Relaxed structures: amorphous Si0.8Sc0.2O1.38N0.35 on 4H-SiC

The learned potential PET-MAD made the insulator by melting and quenching. DFT then relaxed each cell, the stacks only partly.

A periodic stack with two interfaces, and hydrogen caps where the channel is cut (C120H24N16O64Sc8Si152), relaxed in r2SCAN:
384
Lattice="9.2284 5.328 0 -9.2284 5.328 0 0 0 46.1845" pbc="T T T"
Si -6.122 5.348 0.02
Si -3.073 5.319 0.016
Si 4.615 7.946 0.018
Si -1.593 8.005 0.005
Si 3.039 5.327 0.121
Si 6.12 5.309 0.097
Si -0.058 10.608 0.077
C -0.015 1.757 0.558
C 3.07 1.78 0.614
C -4.609 4.402 0.609
C -1.544 4.436 0.594
C 1.506 4.406 0.56
C -3.09 7.093 0.649
C 3.038 7.125 0.625
C 6.15 7.094 0.645
C -0.006 7.164 0.558
C 4.574 4.417 0.673
C 7.634 4.418 0.695
C -7.679 4.492 0.655
Si -3.072 1.776 2.522
Si 0.002 1.776 2.479
Si 3.072 1.782 2.502
Si -4.611 4.428 2.512
Si -1.539 4.438 2.494
Si 1.53 4.424 2.486
Si 4.606 4.426 2.542
Si -7.684 4.452 2.526
Si -3.077 7.102 2.524
Si -0.002 7.119 2.487
Si 3.065 7.114 2.521
Si 7.677 4.433 2.55
C -1.538 0.888 3.142
C 1.538 0.888 3.142
C -6.152 3.552 3.142
C -3.076 3.552 3.142
C 0 3.552 3.142
C 3.076 3.552 3.142
C 6.152 3.552 3.142
C -4.614 6.216 3.142
C -1.538 6.216 3.142
C 1.538 6.216 3.142
C 4.614 6.216 3.142
C 0 8.88 3.142
Si -1.538 0.888 5.036
Si 1.538 0.888 5.036
Si -6.152 3.552 5.036
Si -3.076 3.552 5.036
Si 0 3.552 5.036
Si 3.076 3.552 5.036
Si 6.152 3.552 5.036
Si -4.614 6.216 5.036
Si -1.538 6.216 5.036
Si 1.538 6.216 5.036
Si 4.614 6.216 5.036
Si 0 8.88 5.036
C -3.076 1.776 5.666
C 0 1.776 5.666
C 3.076 1.776 5.666
C -7.69 4.44 5.666
C -4.614 4.44 5.666
C -1.538 4.44 5.666
C 1.538 4.44 5.666
C 4.614 4.44 5.666
C 7.69 4.44 5.666
C -3.076 7.104 5.666
C 0 7.104 5.666
C 3.076 7.104 5.666
Si -3.076 1.776 7.554
Si 0 1.776 7.554
Si 3.076 1.776 7.554
Si -7.69 4.44 7.554
Si -4.614 4.44 7.554
Si -1.538 4.44 7.554
Si 1.538 4.44 7.554
Si 4.614 4.44 7.554
Si 7.69 4.44 7.554
Si -3.076 7.104 7.554
Si 0 7.104 7.554
Si 3.076 7.104 7.554
C 0 0 8.178
C -4.614 2.664 8.178
C -1.538 2.664 8.178
C 1.538 2.664 8.178
C 4.614 2.664 8.178
C -6.152 5.328 8.178
C -3.076 5.328 8.178
C 0 5.328 8.178
C 3.076 5.328 8.178
C 6.152 5.328 8.178
C -1.538 7.992 8.178
C 1.538 7.992 8.178
Si 0 0 10.071
Si -4.614 2.664 10.071
Si -1.538 2.664 10.071
Si 1.538 2.664 10.071
Si 4.614 2.664 10.071
Si -6.152 5.328 10.071
Si -3.076 5.328 10.071
Si 0 5.328 10.071
Si 3.076 5.328 10.071
Si 6.152 5.328 10.071
Si -1.538 7.992 10.071
Si 1.538 7.992 10.071
C -3.076 1.776 10.702
C 0 1.776 10.702
C 3.076 1.776 10.702
C -7.69 4.44 10.702
C -4.614 4.44 10.702
C -1.538 4.44 10.702
C 1.538 4.44 10.702
C 4.614 4.44 10.702
C 7.69 4.44 10.702
C -3.076 7.104 10.702
C 0 7.104 10.702
C 3.076 7.104 10.702
H -3.076 1.776 11.772
H 0 1.776 11.772
H 3.076 1.776 11.772
H -7.69 4.44 11.772
H -4.614 4.44 11.772
H -1.538 4.44 11.772
H 1.538 4.44 11.772
H 4.614 4.44 11.772
H 7.69 4.44 11.772
H -3.076 7.104 11.772
H 0 7.104 11.772
H 3.076 7.104 11.772
H -3.076 1.776 15.632
H 0 1.776 15.632
H 3.076 1.776 15.632
H -7.69 4.44 15.632
H -4.614 4.44 15.632
H -1.538 4.44 15.632
H 1.538 4.44 15.632
H 4.614 4.44 15.632
H 7.69 4.44 15.632
H -3.076 7.104 15.632
H 0 7.104 15.632
H 3.076 7.104 15.632
C -3.076 1.776 16.702
C 0 1.776 16.702
C 3.076 1.776 16.702
C -7.69 4.44 16.702
C -4.614 4.44 16.702
C -1.538 4.44 16.702
C 1.538 4.44 16.702
C 4.614 4.44 16.702
C 7.69 4.44 16.702
C -3.076 7.104 16.702
C 0 7.104 16.702
C 3.076 7.104 16.702
Si 0 0 17.333
Si -4.614 2.664 17.333
Si -1.538 2.664 17.333
Si 1.538 2.664 17.333
Si 4.614 2.664 17.333
Si -6.152 5.328 17.333
Si -3.076 5.328 17.333
Si 0 5.328 17.333
Si 3.076 5.328 17.333
Si 6.152 5.328 17.333
Si -1.538 7.992 17.333
Si 1.538 7.992 17.333
C 0 0 19.227
C -4.614 2.664 19.227
C -1.538 2.664 19.227
C 1.538 2.664 19.227
C 4.614 2.664 19.227
C -6.152 5.328 19.227
C -3.076 5.328 19.227
C 0 5.328 19.227
C 3.076 5.328 19.227
C 6.152 5.328 19.227
C -1.538 7.992 19.227
C 1.538 7.992 19.227
Si -3.076 1.776 19.85
Si 0 1.776 19.85
Si 3.076 1.776 19.85
Si -7.69 4.44 19.85
Si -4.614 4.44 19.85
Si -1.538 4.44 19.85
Si 1.538 4.44 19.85
Si 4.614 4.44 19.85
Si 7.69 4.44 19.85
Si -3.076 7.104 19.85
Si 0 7.104 19.85
Si 3.076 7.104 19.85
C -3.076 1.776 21.738
C 0 1.776 21.738
C 3.076 1.776 21.738
C -7.69 4.44 21.738
C -4.614 4.44 21.738
C -1.538 4.44 21.738
C 1.538 4.44 21.738
C 4.614 4.44 21.738
C 7.69 4.44 21.738
C -3.076 7.104 21.738
C 0 7.104 21.738
C 3.076 7.104 21.738
Si -1.538 0.888 22.369
Si 1.538 0.888 22.369
Si -6.152 3.552 22.369
Si -3.076 3.552 22.369
Si 0 3.552 22.369
Si 3.076 3.552 22.369
Si 6.152 3.552 22.369
Si -4.614 6.216 22.369
Si -1.538 6.216 22.369
Si 1.538 6.216 22.369
Si 4.614 6.216 22.369
Si 0 8.88 22.369
C -1.538 0.888 24.262
C 1.538 0.888 24.262
C -6.152 3.552 24.262
C -3.076 3.552 24.262
C 0 3.552 24.262
C 3.076 3.552 24.262
C 6.152 3.552 24.262
C -4.614 6.216 24.262
C -1.538 6.216 24.262
C 1.538 6.216 24.262
C 4.614 6.216 24.262
C 0 8.88 24.262
Si -3.075 1.776 24.851
Si 0.004 1.773 24.857
Si 3.071 1.779 24.899
Si -4.615 4.441 24.914
Si -1.545 4.446 24.872
Si 1.552 4.448 24.898
Si 4.614 4.437 24.92
Si -3.058 7.113 24.935
Si -0.009 7.094 24.883
Si 3.088 7.099 24.906
Si -1.533 9.764 24.898
Si 1.541 9.758 24.887
C -3.063 1.771 26.696
C 0.017 1.776 26.711
C -1.549 4.445 26.731
C 3.059 1.782 26.791
C -4.617 4.45 26.838
C 4.632 4.434 26.839
C 1.58 4.471 26.791
C 0.001 7.073 26.76
C 3.126 7.096 26.822
C 1.545 9.723 26.788
C -1.502 9.771 26.806
C -3.021 7.136 26.852
Si -1.533 2.661 27.274
Si 0.035 0.024 27.363
Si -4.55 2.656 27.417
Si 1.515 2.696 27.373
Si -6.18 5.336 27.383
Si -0.01 5.297 27.36
Si 6.187 5.336 27.36
Si 1.549 7.907 27.362
Si -3.056 5.349 27.473
Si 3.122 5.335 27.507
Si -4.607 7.972 27.476
Si -1.443 8.019 27.5
N -1.53 2.647 29.015
O 1.186 2.821 28.989
O -0.113 5.051 28.991
O -9.009 5.416 29.006
O 6.309 5.577 28.977
O 1.453 7.594 28.972
O -4.249 2.502 29.051
O -6.356 5.427 29.075
O -3.132 5.374 29.078
O -4.722 7.827 29.058
O -1.04 8.174 29.142
O 3.202 5.407 29.164
Si -2.866 1.767 29.593
Si -0.182 3.523 29.595
Si -7.744 5.375 30.017
Si 0.323 8.023 30.073
Sc -4.51 6.198 30.214
Si 3.216 5.67 30.764
N 1.33 9.239 30.886
O 1.52 1.261 31.077
O -0.254 3.586 31.196
O 6.465 6.844 31.184
O 3.139 7.235 31.222
O -0.052 7.067 31.329
O 1.978 4.873 31.423
N -5.261 4.717 31.597
N 4.566 5.052 31.638
Si 2.864 8.78 31.608
O -4.309 7.439 31.744
Si 0.78 4.215 32.264
Si 5.953 5.794 32.3
Si 4.783 3.515 32.399
Si 1.21 1.337 32.67
O -0.25 0.721 32.94
O 6.287 4.091 32.941
Si -0.211 6.881 32.937
O 0.05 5.305 33.212
N 1.221 2.969 33.321
Si -5.343 5.085 33.289
O 2.944 8.84 33.377
O -1.634 7.368 33.459
N -6.585 6.277 33.555
O 6.468 6.491 33.644
O 3.915 3.465 33.767
O 0.841 7.68 33.846
Si 2.681 2.533 34.217
Si -1.251 0.776 34.275
Si -2.134 8.652 34.325
N -4.175 5.049 34.419
Si 2.026 8.355 34.678
N -1.231 9.875 34.92
Sc -0.015 3.48 35.497
O -7.443 4.363 35.515
O -1.587 4.7 35.496
O -3.005 7.955 35.51
N -0.853 1.74 35.566
Si -3.126 4.985 35.623
O 2.724 7.25 35.634
O 2.3 2.818 35.738
Sc 8.248 5.366 36.861
O -6.015 5.756 37.112
Si -7.381 4.653 37.159
O -3.532 5.091 37.194
Si -2.893 8.217 37.155
Si 2.616 7.17 37.276
O 0.65 3.617 37.449
O 0.277 9.04 37.36
O 6.616 4.419 37.501
Sc 2.29 2.24 37.632
O 0.956 0.66 37.668
N 1.084 6.431 37.727
O -1.633 7.307 37.731
O -4.312 7.564 37.676
O 2.679 8.701 37.843
O 3.859 6.294 37.852
Si -4.648 5.949 38.059
Si -0.107 7.676 38.192
Si 1.037 4.852 38.408
O 2.572 4.343 38.905
Si 3.635 5.601 39.327
N -5.091 5.921 39.613
O 0.014 4.718 39.656
O 0.096 7.939 39.755
O 4.996 5.066 40.053
O 2.848 6.632 40.235
Sc 1.641 8.005 40.958
Si -5.656 5.672 41.134
Si -0.028 4.499 41.238
O -6.471 4.267 41.335
Si 5.654 5.357 41.513
O 6.745 6.522 41.648
O 2.693 1.663 41.733
O -1.527 4.773 41.865
O 0.83 5.727 41.948
N 0.377 3.044 42.043
O 6.116 3.907 42.241
O -4.438 5.771 42.316
O 4.364 5.859 42.439
O 0.164 8.374 42.549
Sc -1.714 2.787 42.597
Si 1.422 1.813 42.742
O -8.324 5.59 42.773
Sc -0.838 6.54 43.007
Sc 1.49 4.539 43.554
Si 0.69 9.515 43.575
Si 6.033 3.591 43.839
Si -4.54 6.15 43.859
Si 4.555 6.093 44.002
N 1.621 2.578 44.298
N -4.451 7.845 44.379
O -1.652 2.624 44.507
O -3.197 5.439 44.547
N -0.001 5.504 44.454
O -1.837 8.096 44.465
O 1.665 8.502 44.523
N 5.882 5.153 44.561
O 3.146 5.423 44.616
O -5.859 5.481 44.574
O 4.624 7.617 44.556
O -0.257 10.201 44.708
Si 1.537 2.591 46.004
Si -1.554 2.651 46.118
Si -0.026 5.364 46.13
Si 1.547 8.098 46.134
Si -4.631 7.97 46.168

A periodic stack with two interfaces, and hydrogen caps where the channel is cut (C120H24N16O64Sc8Si152), relaxed in r2SCAN:
384
Lattice="9.2284 5.328 0 -9.2284 5.328 0 0 0 45.7852" pbc="T T T"
Si -1.581 2.69 0.031
Si -3.107 5.36 0.005
Si -6.149 5.357 0.108
Si -4.582 7.999 0.126
Si 4.596 8 0.088
C 0.002 1.799 0.547
C -0.009 7.087 0.537
C -4.634 4.449 0.649
C 1.531 4.441 0.58
C -1.549 4.46 0.59
C 4.628 4.46 0.599
C 7.675 4.454 0.56
C 3.063 7.099 0.632
C 1.53 9.762 0.584
C -3.088 1.789 0.695
C 3.083 1.794 0.689
C -3.065 7.119 0.683
Si 0 1.782 2.491
Si -4.616 4.441 2.537
Si -1.535 4.447 2.495
Si 1.532 4.44 2.489
Si 4.62 4.447 2.514
Si 7.685 4.442 2.486
Si -3.068 7.107 2.538
Si -0.003 7.095 2.474
Si 3.07 7.1 2.522
Si 6.151 7.103 2.546
Si 1.535 9.761 2.512
Si 3.077 1.78 2.556
C -1.538 0.888 3.142
C 1.538 0.888 3.142
C -6.152 3.552 3.142
C -3.076 3.552 3.142
C 0 3.552 3.142
C 3.076 3.552 3.142
C 6.152 3.552 3.142
C -4.614 6.216 3.142
C -1.538 6.216 3.142
C 1.538 6.216 3.142
C 4.614 6.216 3.142
C 0 8.88 3.142
Si -1.538 0.888 5.036
Si 1.538 0.888 5.036
Si -6.152 3.552 5.036
Si -3.076 3.552 5.036
Si 0 3.552 5.036
Si 3.076 3.552 5.036
Si 6.152 3.552 5.036
Si -4.614 6.216 5.036
Si -1.538 6.216 5.036
Si 1.538 6.216 5.036
Si 4.614 6.216 5.036
Si 0 8.88 5.036
C -3.076 1.776 5.666
C 0 1.776 5.666
C 3.076 1.776 5.666
C -7.69 4.44 5.666
C -4.614 4.44 5.666
C -1.538 4.44 5.666
C 1.538 4.44 5.666
C 4.614 4.44 5.666
C 7.69 4.44 5.666
C -3.076 7.104 5.666
C 0 7.104 5.666
C 3.076 7.104 5.666
Si -3.076 1.776 7.554
Si 0 1.776 7.554
Si 3.076 1.776 7.554
Si -7.69 4.44 7.554
Si -4.614 4.44 7.554
Si -1.538 4.44 7.554
Si 1.538 4.44 7.554
Si 4.614 4.44 7.554
Si 7.69 4.44 7.554
Si -3.076 7.104 7.554
Si 0 7.104 7.554
Si 3.076 7.104 7.554
C 0 0 8.178
C -4.614 2.664 8.178
C -1.538 2.664 8.178
C 1.538 2.664 8.178
C 4.614 2.664 8.178
C -6.152 5.328 8.178
C -3.076 5.328 8.178
C 0 5.328 8.178
C 3.076 5.328 8.178
C 6.152 5.328 8.178
C -1.538 7.992 8.178
C 1.538 7.992 8.178
Si 0 0 10.071
Si -4.614 2.664 10.071
Si -1.538 2.664 10.071
Si 1.538 2.664 10.071
Si 4.614 2.664 10.071
Si -6.152 5.328 10.071
Si -3.076 5.328 10.071
Si 0 5.328 10.071
Si 3.076 5.328 10.071
Si 6.152 5.328 10.071
Si -1.538 7.992 10.071
Si 1.538 7.992 10.071
C -3.076 1.776 10.702
C 0 1.776 10.702
C 3.076 1.776 10.702
C -7.69 4.44 10.702
C -4.614 4.44 10.702
C -1.538 4.44 10.702
C 1.538 4.44 10.702
C 4.614 4.44 10.702
C 7.69 4.44 10.702
C -3.076 7.104 10.702
C 0 7.104 10.702
C 3.076 7.104 10.702
H -3.076 1.776 11.772
H 0 1.776 11.772
H 3.076 1.776 11.772
H -7.69 4.44 11.772
H -4.614 4.44 11.772
H -1.538 4.44 11.772
H 1.538 4.44 11.772
H 4.614 4.44 11.772
H 7.69 4.44 11.772
H -3.076 7.104 11.772
H 0 7.104 11.772
H 3.076 7.104 11.772
H -3.076 1.776 15.632
H 0 1.776 15.632
H 3.076 1.776 15.632
H -7.69 4.44 15.632
H -4.614 4.44 15.632
H -1.538 4.44 15.632
H 1.538 4.44 15.632
H 4.614 4.44 15.632
H 7.69 4.44 15.632
H -3.076 7.104 15.632
H 0 7.104 15.632
H 3.076 7.104 15.632
C -3.076 1.776 16.702
C 0 1.776 16.702
C 3.076 1.776 16.702
C -7.69 4.44 16.702
C -4.614 4.44 16.702
C -1.538 4.44 16.702
C 1.538 4.44 16.702
C 4.614 4.44 16.702
C 7.69 4.44 16.702
C -3.076 7.104 16.702
C 0 7.104 16.702
C 3.076 7.104 16.702
Si 0 0 17.333
Si -4.614 2.664 17.333
Si -1.538 2.664 17.333
Si 1.538 2.664 17.333
Si 4.614 2.664 17.333
Si -6.152 5.328 17.333
Si -3.076 5.328 17.333
Si 0 5.328 17.333
Si 3.076 5.328 17.333
Si 6.152 5.328 17.333
Si -1.538 7.992 17.333
Si 1.538 7.992 17.333
C 0 0 19.227
C -4.614 2.664 19.227
C -1.538 2.664 19.227
C 1.538 2.664 19.227
C 4.614 2.664 19.227
C -6.152 5.328 19.227
C -3.076 5.328 19.227
C 0 5.328 19.227
C 3.076 5.328 19.227
C 6.152 5.328 19.227
C -1.538 7.992 19.227
C 1.538 7.992 19.227
Si -3.076 1.776 19.85
Si 0 1.776 19.85
Si 3.076 1.776 19.85
Si -7.69 4.44 19.85
Si -4.614 4.44 19.85
Si -1.538 4.44 19.85
Si 1.538 4.44 19.85
Si 4.614 4.44 19.85
Si 7.69 4.44 19.85
Si -3.076 7.104 19.85
Si 0 7.104 19.85
Si 3.076 7.104 19.85
C -3.076 1.776 21.738
C 0 1.776 21.738
C 3.076 1.776 21.738
C -7.69 4.44 21.738
C -4.614 4.44 21.738
C -1.538 4.44 21.738
C 1.538 4.44 21.738
C 4.614 4.44 21.738
C 7.69 4.44 21.738
C -3.076 7.104 21.738
C 0 7.104 21.738
C 3.076 7.104 21.738
Si -1.538 0.888 22.369
Si 1.538 0.888 22.369
Si -6.152 3.552 22.369
Si -3.076 3.552 22.369
Si 0 3.552 22.369
Si 3.076 3.552 22.369
Si 6.152 3.552 22.369
Si -4.614 6.216 22.369
Si -1.538 6.216 22.369
Si 1.538 6.216 22.369
Si 4.614 6.216 22.369
Si 0 8.88 22.369
C -1.538 0.888 24.262
C 1.538 0.888 24.262
C -6.152 3.552 24.262
C -3.076 3.552 24.262
C 0 3.552 24.262
C 3.076 3.552 24.262
C 6.152 3.552 24.262
C -4.614 6.216 24.262
C -1.538 6.216 24.262
C 1.538 6.216 24.262
C 4.614 6.216 24.262
C 0 8.88 24.262
Si -0.002 1.771 24.889
Si -7.687 4.439 24.924
Si -1.539 4.435 24.876
Si 1.544 4.426 24.901
Si 4.613 4.44 24.872
Si -4.608 4.45 24.915
Si -6.144 7.102 24.901
Si -3.068 7.102 24.911
Si 0.014 7.104 24.885
Si 3.065 7.095 24.919
Si 6.139 7.104 24.894
Si -1.536 9.759 24.909
C -1.522 4.416 26.748
C 4.622 4.429 26.71
C -0.014 1.754 26.763
C -7.68 4.447 26.819
C 1.551 4.379 26.816
C -4.584 4.469 26.822
C -6.114 7.108 26.8
C -3.035 7.091 26.82
C 0.038 7.077 26.756
C 3.041 7.073 26.814
C 6.114 7.105 26.785
C -1.533 9.741 26.808
Si 0.025 5.295 27.301
Si -1.563 2.632 27.372
Si 1.539 2.563 27.401
Si -3.007 5.322 27.437
Si 6.137 5.317 27.358
Si 9.209 5.325 27.44
Si -4.559 8.012 27.397
Si -1.466 7.952 27.44
Si 4.552 8.008 27.397
Si 3.1 5.273 27.462
Si -6.134 5.365 27.474
Si 1.512 7.996 27.507
O -0.119 0.105 29.04
O -1.665 2.626 28.968
O 4.822 2.873 29.025
O 0.031 5.201 28.99
O 5.954 5.272 28.98
O -1.151 7.728 29.023
O 4.207 8.216 28.978
O 1.543 2.305 29.069
O -2.673 5.356 29.091
N 3.198 5.003 29.158
N -6.196 5.364 29.223
N 1.466 8.158 29.289
Si 4.726 4.412 29.651
Si -6.231 3.658 29.767
Si -1.316 5.298 29.964
Sc 1.624 4.131 30.195
Si -7.024 6.501 30.327
Si -0.042 7.987 30.336
Si -1.788 2.546 30.607
Si 8.89 5.39 30.703
O -1.073 4.034 30.933
O -0.926 9.227 30.941
O -3.329 2.821 31.004
O -0.896 6.489 31.07
O 5.02 4.407 31.211
N 2.493 2.524 31.332
N -7.905 5.254 31.255
N -1.071 1.332 31.369
N -5.818 3.624 31.426
Si -4.212 3.716 31.991
N 0.938 7.793 31.985
N 1.612 4.915 32.154
O -3.593 5.202 32.184
Si 1.901 9.228 32.185
Si 0.657 6.21 32.586
Si 2.389 3.48 32.731
Si 5.259 4.208 32.784
Sc -2.373 6.548 32.841
O -2.949 8.35 33.12
O 3.816 3.848 33.433
O 5.717 5.648 33.411
O -4.173 2.996 33.47
O -7.043 4.216 33.771
N -0.483 5.921 33.821
O 1.649 2.822 34.043
Si 5.171 6.916 34.207
O 3.691 6.558 34.83
O -0.526 1.728 34.925
O -5.183 5.798 35.013
O -2.71 5.873 35.041
Si -6.543 4.922 35.094
Si 1.014 2.065 35.257
Si -1.149 5.387 35.251
O -3.132 1.853 35.53
O -7.624 5.955 35.666
Si -1.648 2.284 35.918
O -1.39 3.89 35.881
Si -3.976 6.033 36.028
O -6.212 3.88 36.269
Si 3.388 5.921 36.254
O 1.815 5.548 36.411
O 4.302 4.629 36.525
O -0.718 6.21 36.624
O -3.896 7.565 36.559
O 1.216 2.962 36.673
Si 0.72 6.364 37.282
O -1.354 1.559 37.364
Si 4.648 3.382 37.417
O -4.011 5.092 37.389
O 1.12 7.92 37.372
O 3.635 6.977 37.477
Si 2.69 8.322 37.532
Si 1.689 2.618 38.174
O 3.341 2.765 38.234
O 1.103 1.107 38.425
Si -0.528 0.737 38.473
O 5.559 3.755 38.727
O -0.826 9.831 38.687
O 0.669 5.893 38.843
Si -3.91 5.201 39.013
O 2.976 8.859 39.008
O -3.04 6.556 39.298
Sc -1.905 8.361 39.349
N 1.274 3.457 39.702
O -5.386 5.884 39.678
O -0.896 1.505 39.87
N -3.513 3.826 39.929
Si 1.433 5.245 40.122
Sc -4.508 7.824 40.208
Sc 3.826 7.91 40.425
Si 0.283 2.31 40.638
N 2.74 6.114 40.828
Si -6.341 5.809 41.02
O 1.332 1.077 41.189
Si -2.463 3.56 41.213
O -2.817 8.229 41.166
O 0.382 5.522 41.418
O -6.458 4.277 41.584
N -0.771 3.181 41.661
O -3.334 2.34 42.007
O -2.177 5.074 42.001
N -5.466 6.95 41.976
Si -0.597 4.688 42.469
Sc 1.867 6.13 42.895
Sc -2.971 6.989 42.952
Sc 1.51 9.757 43.216
Si -3.191 1.934 43.589
Si -5.982 7.16 43.554
N 0.081 5.209 43.903
O 1.905 2.581 44.105
O -9.161 5.29 44.099
O 3.09 5.361 44.141
O 6.098 5.705 44.101
O -1.716 7.927 44.099
O 1.622 7.956 44.06
O -1.853 2.659 44.183
O -3.273 5.5 44.209
O -6.226 5.582 44.187
O -4.654 7.858 44.23
O 4.694 7.94 44.226
Si -0.016 5.291 45.626
Si 9.205 5.339 45.726
Si -1.564 7.988 45.717
Si 1.574 2.679 45.763
Si 3.079 5.324 45.756
Si 6.145 5.382 45.751
Si 1.538 7.959 45.767
